Relaxed point defects in LiBeSb (F-43m)

Each is one defect in a periodic cell, named by the atoms that it adds and removes. Nearby atoms may have rearranged, and its site needn't be the most stable one. Unless it was free, the lattice is the bulk crystal's, which may come from another functional.

One interstitial H atom (Be4HLi4Sb4, net moment 0.5 μB), relaxed in r2SCAN+rVV10 with the lattice free:
13
Lattice="0.1464 0.1461 -5.9837 5.9837 0.1461 -0.1464 5.9834 -5.6915 -5.9834" pbc="T T T"
Be 7.64 -4.11 -10.576
Li 9.143 -5.521 -8.697
Be 4.826 -4.002 -7.761
Be 7.64 -1.187 -7.653
H 9.987 -4.678 -7.085
Li 11.598 -5.521 -6.242
Li 9.144 -3.066 -6.242
Sb 6.13 -2.698 -6.147
Sb 2.827 -0.163 -5.762
Be 4.571 -1.334 -4.592
Li 6.094 -2.733 -3.192
Sb 3.065 -2.844 -3.082
Sb 0.146 0.075 -3.082
